Relaxed structures: CsRb4Ca2As3

One point defect at a time was put into CsRb4Ca2As3: As vacancy (4-fold site); Rb vacancy. The perfect cell has 30 atoms. Its lattice was held, and the atoms relaxed.

A neutral As vacancy (4-fold site) in CsRb4Ca2As3 (I4/mmm), 30-atom cell, spin-polarized, relaxed in PBE:
{"group": "Fmm2", "cell": {"a": 7.714, "b": 23.141, "c": 25.482}, "sites": [["As", "4a", 0, 0, 0.0003], ["As", "4a", 0, 0, 0.3024], ["As", "8c", 0, 0.1665, 0.1968], ["As", "8c", 0, 0.1667, 0.8041], ["As", "8c", 0, 0.1668, 0.4999], ["Ca", "8b", 0.25, 0.25, 0.2501], ["Ca", "16e", 0.2437, 0.0867, 0.253], ["Cs", "4a", 0, 0, 0.4996], ["Cs", "8c", 0, 0.1702, 0.9979], ["Rb", "8b", 0.25, 0.25, 0.102], ["Rb", "8b", 0.25, 0.25, 0.3973], ["Rb", "16e", 0.2456, 0.085, 0.0984], ["Rb", "16e", 0.2479, 0.0824, 0.9002]]}
